Relaxed structures: P42/mnm Ti2N(110) on C2/c SrAl4O7(110)

4 cells of Ti2N(110) on 2 of SrAl4O7(110), with [1-1-1] along [1-10]; the film is strained by +4.5% and −3.3% in the plane and +0.0% along its normal. The learned potential PET-MAD placed the film on the substrate, for up to three pairs of terminations. DFT then relaxed up to 6 Å on each side of the interface, with the rest of the substrate held and the rest of the film rigid, and the same atoms of each slab alone.

The interface (48 Al, 32 N, 84 O, 12 Sr and 64 Ti atoms), relaxed in r2SCAN+rVV10:
240
Lattice="-1.8012 7.7044 0 -11.0682 0 0 0 0 48" pbc="T T F"
O -8.053 6.036 6.556
O -2.519 6.036 6.556
Al -12.146 5.313 7.006
Al -6.612 5.313 7.006
O -8.658 1.975 7.073
O -3.124 1.975 7.073
O -10.878 6.394 7.207
O -5.344 6.394 7.207
Sr -10.614 0.814 7.322
Sr -5.08 0.814 7.322
Al -9.27 6.119 7.82
Al -3.736 6.119 7.82
O -6.564 3.835 7.881
O -1.03 3.835 7.881
Al -8.206 3.027 8.304
Al -2.672 3.027 8.304
O -9.335 4.457 8.567
O -3.801 4.457 8.567
O -8.644 7.379 8.835
O -3.11 7.379 8.835
Al -10.879 3.785 9.235
Al -5.345 3.785 9.235
O -10.543 2.111 9.503
O -5.009 2.111 9.503
O -7.761 2.392 9.887
O -2.227 2.392 9.887
Al -7.399 0.696 10.111
Al -1.865 0.696 10.111
O -11.422 4.804 10.5
O -5.888 4.804 10.5
O -8.983 0.021 10.662
O -3.449 0.021 10.662
Al -10.166 1.314 11.004
Al -4.632 1.314 11.004
O -6.221 0.597 11.471
O -0.687 0.597 11.471
Al -10.877 6.133 11.463
Al -5.342 6.133 11.463
Sr -7.753 3.866 11.94
Sr -2.219 3.866 11.94
O -9.305 5.87 12.177
O -3.771 5.87 12.177
O -9.62 2.233 12.351
O -4.086 2.233 12.351
O -12.072 6.279 12.745
O -6.538 6.279 12.745
Al -8.112 7.034 12.736
Al -2.578 7.034 12.736
Al -10.161 2.703 13.925
Al -4.627 2.703 13.925
O -11.735 3.458 13.916
O -6.201 3.458 13.916
O -8.653 7.504 14.309
O -3.119 7.504 14.309
O -8.968 3.868 14.484
O -3.434 3.868 14.484
Sr -10.52 5.871 14.721
Sr -4.986 5.871 14.721
O -10.254 1.434 15.186
O -4.72 1.434 15.186
Al -7.394 3.62 15.197
Al -1.86 3.62 15.197
Al -6.309 0.718 15.66
Al -0.775 0.718 15.66
O -7.487 2.023 16.003
O -1.953 2.023 16.003
O -6.853 4.965 16.14
O -1.319 4.965 16.14
Al -9.076 1.347 16.532
Al -3.542 1.347 16.532
O -10.52 7.37 16.8
O -4.986 7.37 16.8
O -7.753 7.637 17.171
O -2.219 7.637 17.171
Al -7.395 5.956 17.438
Al -1.861 5.956 17.438
O -9.619 2.338 17.831
O -4.085 2.338 17.831
O -8.985 5.28 17.968
O -3.451 5.28 17.968
Al -10.162 6.585 18.311
Al -4.628 6.585 18.311
Al -9.078 3.683 18.774
Al -3.543 3.683 18.774
O -11.752 5.869 18.785
O -6.218 5.869 18.785
Sr -5.952 1.432 19.25
Sr -0.418 1.432 19.25
O -7.504 3.435 19.487
O -1.97 3.435 19.487
O -9.62 7.504 19.661
O -4.086 7.504 19.661
Al -11.845 4.6 20.045
Al -6.311 4.6 20.045
O -10.271 3.845 20.055
O -4.737 3.845 20.055
Al -8.36 0.269 21.235
Al -2.826 0.269 21.235
O -9.934 1.024 21.225
O -4.4 1.024 21.225
O -6.852 5.07 21.619
O -1.318 5.07 21.619
O -7.167 1.433 21.794
O -1.633 1.433 21.794
Sr -8.719 3.437 22.03
Sr -3.185 3.437 22.03
O -10.211 6.651 22.437
O -4.679 6.656 22.445
Al -11.124 1.179 22.512
Al -5.593 1.196 22.515
Al -11.801 5.977 22.94
Al -6.272 5.986 22.953
O -7.443 7.287 23.274
O -1.91 7.275 23.3
O -10.617 2.525 23.47
O -5.112 2.543 23.499
Al -9.028 6.637 23.791
Al -3.511 6.615 23.809
O -3.188 4.939 24.152
O -8.704 4.963 24.161
O -11.457 5.165 24.433
O -5.934 5.223 24.483
Al -11.121 3.497 24.794
Al -5.591 3.556 24.807
O -7.852 0.086 24.909
O -4.129 7.69 24.998
O -7.16 3.007 25.549
O -1.643 2.967 25.464
Al -8.417 4.322 25.769
Al -2.797 4.337 25.753
Al -7.225 1.245 26.023
Al -1.654 1.226 25.999
O -9.95 3.451 26.166
O -4.398 3.531 26.191
Sr -11.39 6.694 26.292
O -11.066 0.967 26.412
O -5.573 0.903 26.462
Sr -5.818 6.555 26.536
O -2.443 5.584 26.927
O -8.305 5.551 27
O -2.904 1.287 27.227
Al -4.48 2.034 27.158
O -8.428 1.246 27.323
Al -10.015 2.046 27.279
Ti -8.989 5.627 28.862
N -11.107 5.893 28.905
Ti -2.162 5.995 28.892
N -4.761 2.056 29.007
N -10.323 2.08 29.09
N -2.382 3.845 29.08
N -5.637 5.877 29.128
N -6.966 0.001 29.175
Ti -2.632 1.78 29.211
Ti -6.818 2.151 29.209
N -1.438 0.018 29.302
Ti -8.967 0.268 29.257
Ti -11.468 3.838 29.261
N -7.884 3.84 29.256
Ti -4.411 4.156 29.284
Ti -6.821 7.597 29.371
Ti -0.279 1.015 30.476
Ti -9.132 2.982 30.508
Ti -6.768 4.895 30.484
Ti -4.433 6.754 30.49
Ti -11.147 5.829 31.144
Ti -7.001 0.036 31.227
Ti -4.715 2.013 31.187
Ti -2.394 3.94 31.191
Ti -9.382 0.831 32.568
N -5.863 1.039 32.619
N -0.332 1.023 32.582
Ti -2.349 1.228 32.591
Ti -7.063 2.76 32.61
N -9.086 2.953 32.592
N -3.541 2.954 32.607
Ti -11.109 3.146 32.598
Ti -4.752 4.685 32.588
N -6.765 4.884 32.589
N -1.228 4.899 32.599
Ti -8.788 5.077 32.621
Ti -2.421 6.61 32.648
N -9.987 6.785 32.598
N -4.442 6.807 32.589
Ti -6.459 7 32.593
Ti -7.022 0.066 34.007
Ti -4.705 1.992 34.007
Ti -2.388 3.919 34.007
Ti -11.14 5.845 34.007
Ti -0.329 1.03 34.66
Ti -9.081 2.956 34.66
Ti -6.764 4.882 34.66
Ti -4.447 6.808 34.66
N -7.023 0.068 36.078
N -1.489 0.069 36.078
Ti -9.031 0.276 36.078
Ti -2.698 1.786 36.078
N -10.24 1.995 36.078
N -4.706 1.994 36.078
Ti -6.714 2.202 36.078
Ti -11.449 3.712 36.078
N -7.924 3.921 36.078
N -2.389 3.92 36.078
Ti -4.397 4.128 36.078
Ti -9.133 5.638 36.078
N -11.141 5.846 36.078
N -5.607 5.847 36.078
Ti -2.081 6.054 36.078
Ti -6.816 7.564 36.078
Ti -0.329 1.029 37.462
Ti -9.08 2.955 37.462
Ti -6.764 4.881 37.462
Ti -4.447 6.808 37.462
Ti -7.023 0.069 38.149
Ti -4.707 1.995 38.149
Ti -2.39 3.921 38.149
Ti -11.141 5.847 38.149
Ti -9.382 0.831 39.508
N -0.33 1.029 39.483
Ti -2.346 1.228 39.509
Ti -7.066 2.757 39.508
N -9.082 2.955 39.483
Ti -11.098 3.154 39.509
Ti -4.749 4.683 39.508
N -6.765 4.882 39.483
Ti -8.781 5.08 39.509
Ti -2.432 6.609 39.508
N -4.448 6.808 39.483
Ti -6.464 7.006 39.509
N -5.864 1.028 39.636
N -3.547 2.954 39.636
N -1.231 4.88 39.636
N -9.982 6.806 39.636
Ti -7.022 0.065 40.944
Ti -4.705 1.991 40.944
Ti -2.388 3.917 40.944
Ti -11.14 5.843 40.944
Ti -0.332 1.026 41.465
Ti -9.083 2.952 41.465
Ti -6.766 4.878 41.465
Ti -4.45 6.804 41.465

The strained slab of P42/mnm Ti2N(110) alone (32 N and 64 Ti atoms), relaxed in r2SCAN+rVV10:
96
Lattice="-1.8012 7.7044 0 -11.0682 0 0 0 0 25.6" pbc="T T F"
N -7.076 0.107 6.55
N -4.759 2.033 6.55
N -2.443 3.959 6.55
N -11.194 5.885 6.55
N -1.544 0.109 6.764
Ti -9.1 0.296 6.769
Ti -2.738 1.848 6.773
N -10.295 2.034 6.764
Ti -6.783 2.221 6.769
Ti -11.489 3.774 6.774
N -7.979 3.961 6.764
Ti -4.466 4.148 6.769
Ti -9.172 5.7 6.773
N -5.661 5.886 6.764
Ti -2.15 6.074 6.769
Ti -6.856 7.626 6.774
Ti -0.384 1.069 8.036
Ti -9.135 2.994 8.036
Ti -6.818 4.921 8.036
Ti -4.502 6.847 8.036
Ti -7.08 0.113 8.725
Ti -4.763 2.039 8.725
Ti -2.447 3.965 8.725
Ti -11.198 5.891 8.725
N -0.387 1.074 10.136
Ti -2.405 1.276 10.148
N -9.138 3.001 10.136
Ti -11.156 3.202 10.148
N -6.822 4.927 10.136
Ti -8.839 5.128 10.148
N -4.505 6.853 10.136
Ti -6.522 7.054 10.148
Ti -9.437 0.873 10.152
N -5.921 1.075 10.152
Ti -7.12 2.799 10.152
N -3.604 3.001 10.152
Ti -4.804 4.725 10.152
N -1.287 4.927 10.152
Ti -2.487 6.651 10.151
N -10.039 6.853 10.152
Ti -7.079 0.112 11.552
Ti -4.763 2.038 11.552
Ti -2.446 3.964 11.552
Ti -11.197 5.89 11.552
Ti -0.387 1.075 12.204
Ti -9.138 3.001 12.204
Ti -6.821 4.927 12.204
Ti -4.504 6.853 12.204
N -7.08 0.113 13.623
N -1.546 0.114 13.623
Ti -9.088 0.322 13.623
Ti -2.755 1.831 13.622
N -10.298 2.04 13.623
N -4.763 2.039 13.623
Ti -6.771 2.248 13.623
Ti -11.507 3.758 13.622
N -7.981 3.966 13.623
N -2.447 3.965 13.623
Ti -4.455 4.174 13.623
Ti -9.19 5.684 13.622
N -11.198 5.891 13.623
N -5.664 5.892 13.623
Ti -2.138 6.1 13.623
Ti -6.873 7.61 13.622
Ti -0.386 1.075 15.007
Ti -9.138 3.001 15.007
Ti -6.821 4.927 15.007
Ti -4.504 6.853 15.007
Ti -7.081 0.114 15.694
Ti -4.764 2.04 15.694
Ti -2.447 3.966 15.694
Ti -11.199 5.893 15.694
N -0.388 1.075 17.028
N -9.139 3.001 17.028
N -6.822 4.927 17.028
N -4.506 6.853 17.028
Ti -9.44 0.876 17.053
Ti -2.404 1.273 17.053
Ti -7.123 2.802 17.053
Ti -11.155 3.199 17.053
Ti -4.806 4.728 17.053
Ti -8.839 5.125 17.053
Ti -2.49 6.654 17.053
Ti -6.522 7.051 17.053
N -5.921 1.073 17.18
N -3.605 2.999 17.18
N -1.288 4.926 17.18
N -10.039 6.852 17.18
Ti -7.079 0.11 18.489
Ti -4.763 2.036 18.489
Ti -2.446 3.962 18.489
Ti -11.197 5.888 18.489
Ti -0.389 1.071 19.01
Ti -9.14 2.998 19.01
Ti -6.824 4.924 19.01
Ti -4.507 6.85 19.01
